Relaxed structures: R-3m KLuS2(0001) on R-3m CdCN2(01-12)

8 cells of KLuS2(0001) on 6 of CdCN2(01-12), with [1-100] along [2-1-10]; the film is strained by +3.9% and +0.7% in the plane and −1.5% along its normal. The learned potential PET-MAD placed the film on the substrate, for up to three pairs of terminations. DFT then relaxed up to 6 Å on each side of the interface, with the rest of the substrate held and the rest of the film rigid, and the same atoms of each slab alone.

The interface (42 C, 42 Cd, 24 K, 24 Lu, 84 N and 48 S atoms), relaxed in r2SCAN+rVV10:
264
Lattice="7.0657 0 0 0 15.8178 0 0 0 56" pbc="T T F"
N 1.77 1.879 7.593
N 5.303 1.879 7.593
N 1.77 7.151 7.593
N 5.303 7.151 7.593
N 1.77 12.424 7.593
N 5.303 12.424 7.593
C 1.769 0.704 7.906
C 5.302 0.704 7.906
C 1.769 5.977 7.906
C 5.302 5.977 7.906
C 1.769 11.249 7.906
C 5.302 11.249 7.906
Cd 0.003 3.27 7.992
Cd 3.536 3.27 7.992
Cd 0.003 8.543 7.992
Cd 3.536 8.543 7.992
Cd 0.003 13.815 7.992
Cd 3.536 13.815 7.992
N 1.769 4.783 8.243
N 5.302 4.783 8.243
N 1.769 10.055 8.243
N 5.302 10.055 8.243
N 1.769 15.328 8.243
N 5.302 15.328 8.243
N 3.532 3.132 10.345
N 7.064 3.132 10.345
N 3.532 8.405 10.345
N 7.064 8.405 10.345
N 3.532 13.677 10.345
N 7.064 13.677 10.345
Cd 1.765 4.621 10.681
Cd 5.298 4.621 10.681
Cd 1.765 9.894 10.681
Cd 5.298 9.894 10.681
Cd 1.765 15.167 10.681
Cd 5.298 15.167 10.681
C 0 1.978 10.752
C 3.533 1.978 10.752
C 0 7.251 10.752
C 3.533 7.251 10.752
C 0 12.524 10.752
C 3.533 12.524 10.752
N 0.001 0.822 11.16
N 3.534 0.822 11.16
N 0.001 6.094 11.16
N 3.534 6.094 11.16
N 0.001 11.367 11.16
N 3.534 11.367 11.16
N 1.766 4.309 13.042
N 5.299 4.309 13.042
N 1.766 9.581 13.042
N 5.299 9.581 13.042
N 1.766 14.854 13.042
N 5.299 14.854 13.042
Cd 0 0.538 13.518
Cd 3.533 0.538 13.518
C 1.766 3.175 13.518
C 5.299 3.175 13.518
Cd 0 5.811 13.518
Cd 3.533 5.811 13.518
C 1.766 8.447 13.518
C 5.299 8.447 13.518
Cd 0 11.083 13.518
Cd 3.533 11.083 13.518
C 1.766 13.72 13.518
C 5.299 13.72 13.518
N 1.766 2.04 13.994
N 5.299 2.04 13.994
N 1.766 7.313 13.994
N 5.299 7.313 13.994
N 1.766 12.585 13.994
N 5.299 12.585 13.994
N 0 0.22 15.864
N 3.533 0.22 15.864
N 0 5.492 15.864
N 3.533 5.492 15.864
N 0 10.765 15.864
N 3.533 10.765 15.864
Cd 1.766 1.722 16.339
Cd 5.299 1.722 16.339
C 0 4.358 16.339
C 3.533 4.358 16.339
Cd 1.766 6.994 16.339
Cd 5.299 6.994 16.339
C 0 9.631 16.339
C 3.533 9.631 16.339
Cd 1.766 12.267 16.339
Cd 5.299 12.267 16.339
C 0 14.903 16.339
C 3.533 14.903 16.339
N 0 3.224 16.815
N 3.533 3.224 16.815
N 0 8.496 16.815
N 3.533 8.496 16.815
N 0 13.769 16.815
N 3.533 13.769 16.815
N 1.766 1.403 18.685
N 5.299 1.403 18.685
N 1.766 6.676 18.685
N 5.299 6.676 18.685
N 1.766 11.948 18.685
N 5.299 11.948 18.685
C 1.766 0.269 19.161
C 5.299 0.269 19.161
Cd 0 2.905 19.161
Cd 3.533 2.905 19.161
C 1.766 5.542 19.161
C 5.299 5.542 19.161
Cd 0 8.178 19.161
Cd 3.533 8.178 19.161
C 1.766 10.814 19.161
C 5.299 10.814 19.161
Cd 0 13.451 19.161
Cd 3.533 13.451 19.161
N 1.766 4.407 19.637
N 5.299 4.407 19.637
N 1.766 9.68 19.637
N 5.299 9.68 19.637
N 1.766 14.953 19.637
N 5.299 14.953 19.637
N 0.007 2.596 21.529
N 3.534 2.633 21.527
N 0.01 7.885 21.524
N 3.54 7.914 21.53
N 0.001 13.162 21.538
N 3.537 13.203 21.533
C 3.535 1.476 21.93
C 3.539 6.75 21.914
C 3.542 12.036 21.905
C 0.007 1.46 21.999
Cd 1.745 4.104 21.994
Cd 5.333 4.102 21.989
C 0.009 6.742 21.98
Cd 1.75 9.38 21.993
Cd 5.339 9.375 21.998
C 0.007 12.021 21.997
Cd 1.746 14.658 22.016
Cd 5.329 14.662 22.013
N 3.537 0.317 22.336
N 3.538 5.584 22.297
N 3.546 10.866 22.277
N 0.008 5.607 22.44
N 0.007 0.329 22.475
N 0.014 10.886 22.459
N 1.764 3.912 24.43
N 5.326 3.914 24.404
N 1.791 9.195 24.43
N 5.319 9.18 24.431
Cd 3.565 10.708 24.545
N 1.783 14.448 24.477
N 5.306 14.46 24.481
Cd 3.548 0.169 24.627
Cd 3.552 5.397 24.579
C 1.777 2.722 24.784
C 5.307 2.729 24.774
Cd 0.009 5.442 24.849
C 1.81 8.001 24.773
C 5.289 7.993 24.796
C 1.814 13.259 24.836
C 5.3 13.264 24.817
Cd 0.008 0.137 24.901
Cd 0.028 10.697 24.864
N 1.802 1.556 25.135
N 5.281 1.567 25.137
N 1.827 6.829 25.102
N 5.263 6.825 25.142
N 5.287 12.089 25.138
N 1.853 12.093 25.192
K 3.451 2.487 27.535
K 3.433 6.571 27.63
K 3.444 14.209 27.562
K 3.414 10.44 27.678
S 4.637 0.492 29.387
S 1.117 2.503 29.419
S 4.641 4.488 29.402
S 1.105 6.461 29.45
S 1.113 14.356 29.407
S 4.647 8.457 29.481
S 1.1 10.406 29.465
S 4.647 12.373 29.486
Lu 2.277 0.524 30.833
Lu 5.864 2.495 30.789
Lu 2.273 4.468 30.849
Lu 5.863 6.447 30.829
Lu 5.866 14.371 30.818
Lu 2.269 8.425 30.897
Lu 5.862 10.41 30.867
Lu 2.271 12.397 30.89
S 7.009 0.526 32.246
S 3.506 2.493 32.237
S 7.003 4.463 32.255
S 3.496 6.441 32.266
S 7.007 8.423 32.291
S 3.484 10.412 32.288
S 7.012 12.401 32.283
S 3.494 14.377 32.26
K 4.687 0.522 34.421
K 1.154 2.499 34.421
K 4.687 4.477 34.421
K 1.154 6.454 34.421
K 4.687 8.431 34.421
K 1.154 10.408 34.421
K 4.687 12.386 34.421
K 1.154 14.363 34.421
S 2.327 0.523 36.577
S 5.859 2.5 36.577
S 2.327 4.477 36.577
S 5.859 6.455 36.577
S 2.327 8.432 36.577
S 5.859 10.409 36.577
S 2.327 12.386 36.577
S 5.859 14.363 36.577
Lu 7.042 0.522 37.995
Lu 3.51 2.5 37.995
Lu 7.042 4.477 37.995
Lu 3.51 6.454 37.995
Lu 7.042 8.431 37.995
Lu 3.51 10.409 37.995
Lu 7.042 12.386 37.995
Lu 3.51 14.363 37.995
S 4.69 0.522 39.412
S 1.158 2.499 39.412
S 4.69 4.476 39.412
S 1.158 6.454 39.412
S 4.69 8.431 39.412
S 1.158 10.408 39.412
S 4.69 12.385 39.412
S 1.158 14.362 39.412
K 2.331 0.522 41.568
K 5.864 2.499 41.568
K 2.331 4.477 41.568
K 5.864 6.454 41.568
K 2.331 8.431 41.568
K 5.864 10.408 41.568
K 2.331 12.386 41.568
K 5.864 14.363 41.568
S 0.011 0.522 43.677
S 3.515 2.499 43.678
S 0.011 4.476 43.677
S 3.515 6.454 43.678
S 0.011 8.431 43.677
S 3.515 10.408 43.678
S 0.011 12.385 43.677
S 3.515 14.363 43.678
Lu 4.739 0.52 45.082
Lu 1.156 2.495 45.138
Lu 4.739 4.475 45.082
Lu 1.156 6.449 45.138
Lu 4.739 8.429 45.082
Lu 1.156 10.404 45.138
Lu 4.739 12.383 45.082
Lu 1.156 14.358 45.138
S 2.379 0.521 46.549
S 5.895 2.499 46.522
S 2.379 4.475 46.549
S 5.895 6.453 46.522
S 2.379 8.43 46.549
S 5.895 10.408 46.522
S 2.379 12.384 46.549
S 5.895 14.362 46.522
K 3.601 2.497 48.383
K 3.601 6.452 48.383
K 3.601 10.406 48.383
K 3.601 14.361 48.383

The strained slab of R-3m KLuS2(0001) alone (24 K, 24 Lu and 48 S atoms), relaxed in r2SCAN+rVV10:
96
Lattice="7.0657 0 0 0 15.8178 0 0 0 34.56" pbc="T T F"
K 3.448 2.495 6.9
K 3.448 6.449 6.9
K 3.448 10.402 6.9
K 3.448 14.358 6.899
S 4.673 0.517 8.711
S 1.149 2.495 8.738
S 4.673 4.472 8.712
S 1.149 6.449 8.739
S 4.673 8.426 8.712
S 1.149 10.403 8.739
S 4.672 12.38 8.711
S 1.149 14.358 8.738
Lu 5.898 2.494 10.113
Lu 5.898 6.448 10.114
Lu 5.897 10.403 10.114
Lu 5.897 14.357 10.113
Lu 2.304 0.517 10.167
Lu 2.305 4.471 10.167
Lu 2.305 8.426 10.167
Lu 2.304 12.381 10.167
S 7.035 0.518 11.554
S 3.537 2.495 11.552
S 7.035 4.472 11.554
S 3.537 6.449 11.553
S 7.035 8.427 11.554
S 3.537 10.404 11.552
S 7.035 12.381 11.554
S 3.537 14.358 11.552
K 4.721 0.517 13.706
K 1.188 2.495 13.706
K 4.721 4.472 13.706
K 1.188 6.449 13.706
K 4.721 8.426 13.706
K 1.188 10.403 13.706
K 4.721 12.381 13.706
K 1.188 14.358 13.706
S 2.361 0.518 15.862
S 5.893 2.495 15.862
S 2.361 4.473 15.862
S 5.893 6.45 15.862
S 2.361 8.427 15.862
S 5.893 10.404 15.862
S 2.361 12.381 15.862
S 5.893 14.359 15.862
Lu 0.011 0.517 17.28
Lu 3.543 2.495 17.28
Lu 0.011 4.472 17.28
Lu 3.543 6.449 17.28
Lu 0.011 8.426 17.28
Lu 3.543 10.404 17.28
Lu 0.011 12.381 17.28
Lu 3.543 14.358 17.28
S 4.724 0.517 18.697
S 1.192 2.494 18.697
S 4.724 4.471 18.697
S 1.192 6.449 18.697
S 4.724 8.426 18.697
S 1.192 10.403 18.697
S 4.724 12.38 18.697
S 1.192 14.358 18.697
K 2.365 0.517 20.853
K 5.898 2.495 20.853
K 2.365 4.472 20.853
K 5.898 6.449 20.853
K 2.365 8.426 20.853
K 5.898 10.403 20.853
K 2.365 12.381 20.853
K 5.898 14.358 20.853
S 0.045 0.517 22.962
S 3.549 2.494 22.963
S 0.045 4.471 22.962
S 3.549 6.449 22.963
S 0.045 8.426 22.962
S 3.549 10.403 22.963
S 0.045 12.38 22.962
S 3.549 14.358 22.963
Lu 4.773 0.515 24.367
Lu 1.19 2.49 24.422
Lu 4.773 4.47 24.367
Lu 1.19 6.445 24.422
Lu 4.773 8.424 24.367
Lu 1.19 10.399 24.422
Lu 4.773 12.379 24.367
Lu 1.19 14.353 24.422
S 2.413 0.516 25.834
S 5.929 2.494 25.807
S 2.413 4.471 25.834
S 5.929 6.448 25.807
S 2.413 8.425 25.834
S 5.929 10.403 25.807
S 2.413 12.379 25.834
S 5.929 14.357 25.807
K 3.635 2.492 27.668
K 3.635 6.447 27.668
K 3.635 10.401 27.668
K 3.635 14.356 27.668
